Relaxed structures: Fm-3m HfO2(111) on Pnma GeS(100)

6 cells of HfO2(111) on 4 of GeS(100), with [10-1] along [010]; the film is strained by +1.1% and −4.7% in the plane and +2.5% along its normal. The learned potential PET-MAD placed the film on the substrate, for up to three pairs of terminations. DFT then relaxed up to 6 Å on each side of the interface, with the rest of the substrate held and the rest of the film rigid, and the same atoms of each slab alone.

The strained slab of Fm-3m HfO2(111) alone (42 Hf and 84 O atoms), relaxed in r2SCAN+rVV10:
126
Lattice="3.6021 0 0 0 17.6372 0 0 0 33.6" pbc="T T F"
O 0.889 0.349 7.051
O 2.689 3.288 7.051
O 0.891 6.228 7.05
O 2.693 9.167 7.051
O 0.888 12.107 7.051
O 2.69 15.046 7.051
Hf 0.889 2.267 7.885
Hf 2.686 5.206 7.885
Hf 0.887 8.146 7.885
Hf 2.693 11.085 7.885
Hf 0.888 14.025 7.885
Hf 2.689 16.964 7.885
O 2.69 1.334 8.649
O 0.888 4.274 8.649
O 2.691 7.213 8.649
O 0.891 10.153 8.649
O 2.69 13.092 8.649
O 0.889 16.032 8.649
O 0.888 2.213 10.056
O 2.688 5.152 10.056
O 0.889 8.092 10.056
O 2.691 11.031 10.056
O 0.888 13.971 10.056
O 2.689 16.91 10.056
Hf 2.689 1.249 10.827
Hf 0.888 4.188 10.827
Hf 2.69 7.128 10.827
Hf 0.889 10.067 10.827
Hf 2.69 13.007 10.827
Hf 0.889 15.947 10.827
O 0.889 0.28 11.595
O 2.689 3.22 11.595
O 0.888 6.159 11.595
O 2.69 9.099 11.595
O 0.889 12.038 11.595
O 2.69 14.978 11.595
O 2.689 1.161 13.057
O 0.888 4.101 13.057
O 2.689 7.04 13.057
O 0.888 9.98 13.057
O 2.689 12.919 13.057
O 0.888 15.859 13.057
Hf 0.889 0.203 13.822
Hf 2.69 3.143 13.822
Hf 0.889 6.082 13.822
Hf 2.69 9.022 13.822
Hf 0.889 11.961 13.822
Hf 2.69 14.901 13.822
O 0.888 2.185 14.584
O 2.689 5.125 14.584
O 0.888 8.064 14.584
O 2.689 11.004 14.584
O 0.888 13.944 14.584
O 2.689 16.883 14.584
O 0.888 0.181 16.037
O 2.689 3.121 16.037
O 0.888 6.06 16.037
O 2.689 9 16.037
O 0.888 11.939 16.037
O 2.689 14.879 16.037
Hf 0.889 2.163 16.802
Hf 2.69 5.103 16.802
Hf 0.889 8.042 16.802
Hf 2.69 10.982 16.802
Hf 0.889 13.921 16.802
Hf 2.69 16.861 16.802
O 2.689 1.206 17.564
O 0.888 4.145 17.564
O 2.689 7.085 17.564
O 0.888 10.024 17.564
O 2.689 12.964 17.564
O 0.888 15.903 17.564
O 0.888 2.141 19.017
O 2.689 5.08 19.017
O 0.888 8.02 19.017
O 2.689 10.959 19.017
O 0.888 13.899 19.017
O 2.689 16.838 19.017
Hf 2.69 1.183 19.782
Hf 0.889 4.123 19.782
Hf 2.69 7.062 19.782
Hf 0.889 10.002 19.782
Hf 2.69 12.941 19.782
Hf 0.889 15.881 19.782
O 0.888 0.226 20.543
O 2.689 3.165 20.543
O 0.888 6.105 20.543
O 2.689 9.044 20.543
O 0.888 11.984 20.543
O 2.689 14.923 20.543
O 2.689 1.109 22.005
O 0.888 4.049 22.005
O 2.689 6.988 22.005
O 0.888 9.928 22.005
O 2.689 12.867 22.005
O 0.888 15.807 22.005
Hf 0.885 0.141 22.771
Hf 2.686 3.081 22.771
Hf 0.885 6.02 22.771
Hf 2.686 8.96 22.771
Hf 0.885 11.899 22.771
Hf 2.686 14.839 22.771
O 0.888 2.118 23.541
O 2.69 5.058 23.541
O 0.888 7.997 23.541
O 2.69 10.937 23.541
O 0.888 13.876 23.541
O 2.69 16.816 23.541
O 0.889 0.06 24.946
O 2.69 2.999 24.946
O 0.889 5.939 24.946
O 2.69 8.878 24.946
O 0.889 11.818 24.946
O 2.69 14.758 24.946
Hf 0.886 2.071 25.71
Hf 2.687 5.01 25.71
Hf 0.886 7.95 25.71
Hf 2.687 10.889 25.71
Hf 0.886 13.829 25.71
Hf 2.687 16.768 25.71
O 2.691 1.048 26.549
O 0.89 3.988 26.549
O 2.691 6.927 26.549
O 0.89 9.867 26.549
O 2.691 12.806 26.549
O 0.89 15.746 26.549
